Relaxed structures: P42/mnm MoO2(001) on P63/mmc InSe(0001)

3 cells of MoO2(001) on 5 of InSe(0001), with [110] along [1-100]; the film is strained by +0.4% and −3.4% in the plane and +2.0% along its normal. The learned potential PET-MAD placed the film on the substrate, for up to three pairs of terminations. DFT then relaxed up to 6 Å on each side of the interface, with the rest of the substrate held and the rest of the film rigid, and the same atoms of each slab alone.

The interface (30 In, 27 Mo, 54 O and 30 Se atoms), relaxed in r2SCAN+rVV10:
141
Lattice="0 6.9726 0 -10.0641 -3.4863 0 0 0 50.4" pbc="T T F"
Se -10.058 -1.156 7.314
Se -6.032 -1.156 7.314
Se -8.045 2.33 7.314
Se -4.019 2.33 7.314
Se -2.006 5.816 7.314
In -8.045 -2.317 8.584
In -10.058 1.17 8.584
In -6.033 1.17 8.584
In -2.007 1.17 8.584
In -4.02 4.656 8.584
In -8.051 -2.324 11.381
In -6.038 1.162 11.381
In -2.013 1.162 11.381
In -4.026 4.648 11.381
In 0 4.648 11.381
Se -6.038 -1.162 12.649
Se -8.051 2.324 12.649
Se -4.026 2.324 12.649
Se 0 2.324 12.649
Se -2.013 5.811 12.649
Se -8.051 -2.324 15.778
Se -6.038 1.162 15.778
Se -2.013 1.162 15.778
Se -4.026 4.648 15.778
Se 0 4.648 15.778
In -6.038 -1.162 17.046
In -8.051 2.324 17.046
In -4.026 2.324 17.046
In 0 2.324 17.046
In -2.013 5.811 17.046
In -6.038 -1.162 19.837
In -8.051 2.324 19.837
In -4.026 2.324 19.837
In 0 2.324 19.837
In -2.013 5.811 19.837
Se -8.051 -2.324 21.104
Se -6.038 1.162 21.104
Se -2.013 1.162 21.104
Se -4.026 4.648 21.104
Se 0 4.648 21.104
Se -6.038 -1.162 24.233
Se -8.051 2.324 24.233
Se -4.026 2.324 24.233
Se 0 2.324 24.233
Se -2.013 5.811 24.233
In -6.039 1.166 25.449
In -8.058 -2.332 25.494
In -10.053 1.164 25.524
In -2.024 1.165 25.524
In -4.019 4.641 25.493
In -6.03 1.182 28.19
In -7.967 -2.363 28.289
In -4.098 4.614 28.288
In -9.887 1.271 28.352
In -2.165 1.28 28.352
Se -10.063 -1.138 29.473
Se -6.034 -1.08 29.518
Se -1.992 5.838 29.458
Se -7.828 2.375 29.701
Se -4.227 2.377 29.697
Mo -6.01 2.409 31.886
O -9.262 -2.992 32.033
O -9.296 0.807 32.029
O -2.738 0.802 32.031
O -2.722 3.975 32.027
Mo -9.346 -1.093 32.092
O -5.998 0.56 32.054
O -6.022 4.253 32.058
Mo -2.663 5.874 32.09
Mo -9.258 2.393 33.282
Mo -2.753 2.39 33.279
O -0.811 2.368 33.279
O -1.135 5.904 33.277
O -7.901 -1.066 33.367
Mo -6.006 -1.083 33.404
O -4.111 -1.113 33.361
O -7.357 2.378 33.426
O -4.654 2.42 33.418
Mo -9.398 -1.092 34.611
Mo -2.614 5.877 34.604
O -9.342 -3.041 34.663
O -5.973 0.458 34.733
O -9.401 0.857 34.659
O -2.671 0.855 34.658
O -2.609 3.928 34.655
O -6.033 4.342 34.732
Mo -6.004 2.401 34.886
Mo -9.386 2.393 35.893
Mo -2.625 2.392 35.891
Mo -6.005 -1.088 35.965
O -4.071 -1.135 36.035
O -7.936 -1.048 36.036
O -0.738 2.345 36.093
O -1.211 5.931 36.09
O -7.525 2.344 36.153
O -4.483 2.447 36.156
O -9.299 -3.064 37.429
Mo -9.36 -1.092 37.43
O -5.945 0.422 37.429
O -9.42 0.882 37.43
O -2.711 0.882 37.43
Mo -6.005 2.394 37.43
O -2.59 3.908 37.429
O -6.065 4.368 37.43
Mo -2.65 5.881 37.43
O -7.934 -1.054 38.837
O -4.077 -1.13 38.836
O -7.432 2.356 38.836
O -4.579 2.432 38.837
O -0.723 2.356 38.836
O -1.224 5.918 38.837
Mo -6.004 -1.093 39.039
Mo -9.359 2.393 39.039
Mo -2.649 2.393 39.039
O -9.328 -3.056 40.299
Mo -9.358 -1.094 40.303
O -5.973 0.43 40.299
O -9.393 0.869 40.298
O -2.684 0.87 40.298
Mo -6.004 2.392 40.303
O -2.619 3.916 40.299
O -6.038 4.356 40.298
Mo -2.649 5.878 40.303
O -7.885 -1.062 41.585
Mo -6.004 -1.096 41.641
O -4.125 -1.126 41.582
Mo -9.359 2.391 41.641
O -7.48 2.36 41.582
O -4.531 2.424 41.585
Mo -2.649 2.391 41.641
O -0.77 2.36 41.582
O -1.176 5.911 41.585
Mo -9.361 -1.094 42.799
Mo -6.006 2.393 42.799
Mo -2.651 5.879 42.799
O -9.341 -2.936 43.024
O -5.987 0.551 43.024
O -9.379 0.752 43.024
O -2.669 0.752 43.024
O -2.632 4.037 43.024
O -6.024 4.239 43.024

The strained slab of P42/mnm MoO2(001) alone (27 Mo and 54 O atoms), relaxed in r2SCAN+rVV10:
81
Lattice="0 6.9726 0 -10.0641 -3.4863 0 0 0 25.6" pbc="T T F"
O -9.312 -3.048 7.327
O -5.957 0.438 7.328
O -9.364 0.669 7.327
O -2.657 0.669 7.327
O -2.604 3.925 7.327
O -6.011 4.155 7.327
Mo -9.339 -1.189 7.467
Mo -5.984 2.297 7.467
Mo -2.63 5.783 7.467
Mo -5.984 -1.189 8.695
O -4.094 -1.229 8.684
O -7.874 -1.15 8.683
Mo -9.339 2.297 8.695
O -7.449 2.257 8.684
O -4.519 2.336 8.683
Mo -2.629 2.297 8.694
O -0.739 2.257 8.684
O -1.165 5.823 8.683
O -9.297 -3.142 9.999
O -5.942 0.344 9.999
O -9.381 0.763 9.999
O -2.672 0.763 9.999
O -2.588 3.83 9.999
O -6.026 4.25 10
Mo -9.339 -1.19 10.053
Mo -5.984 2.297 10.053
Mo -2.629 5.783 10.052
Mo -5.984 -1.189 11.261
Mo -9.339 2.297 11.261
Mo -2.629 2.297 11.261
O -4.093 -1.245 11.399
O -7.875 -1.134 11.399
O -7.448 2.242 11.399
O -0.738 2.242 11.399
O -4.52 2.353 11.399
O -1.165 5.839 11.399
O -9.278 -3.162 12.749
O -5.923 0.324 12.749
O -9.399 0.784 12.749
O -2.689 0.784 12.749
O -2.569 3.81 12.749
O -6.044 4.27 12.749
Mo -9.338 -1.19 12.75
Mo -5.984 2.296 12.75
Mo -2.629 5.783 12.75
O -7.913 -1.152 14.156
O -4.056 -1.228 14.156
O -7.411 2.258 14.156
O -4.558 2.334 14.156
O -0.701 2.258 14.156
O -1.203 5.82 14.156
Mo -5.983 -1.191 14.358
Mo -9.338 2.295 14.358
Mo -2.628 2.295 14.358
O -9.307 -3.154 15.618
Mo -9.337 -1.192 15.622
O -5.952 0.332 15.618
O -9.372 0.771 15.617
O -2.662 0.771 15.617
Mo -5.982 2.294 15.622
O -2.598 3.818 15.618
O -6.017 4.258 15.617
Mo -2.628 5.78 15.622
O -7.864 -1.16 16.905
O -4.104 -1.224 16.901
O -7.458 2.262 16.901
O -4.51 2.326 16.905
O -0.749 2.262 16.901
O -1.155 5.813 16.905
Mo -5.983 -1.194 16.96
Mo -9.337 2.292 16.96
Mo -2.628 2.292 16.96
Mo -9.339 -1.192 18.119
Mo -5.985 2.295 18.119
Mo -2.63 5.781 18.119
O -9.32 -3.034 18.344
O -5.965 0.453 18.344
O -9.357 0.654 18.343
O -2.648 0.654 18.343
O -2.611 3.939 18.344
O -6.003 4.141 18.343
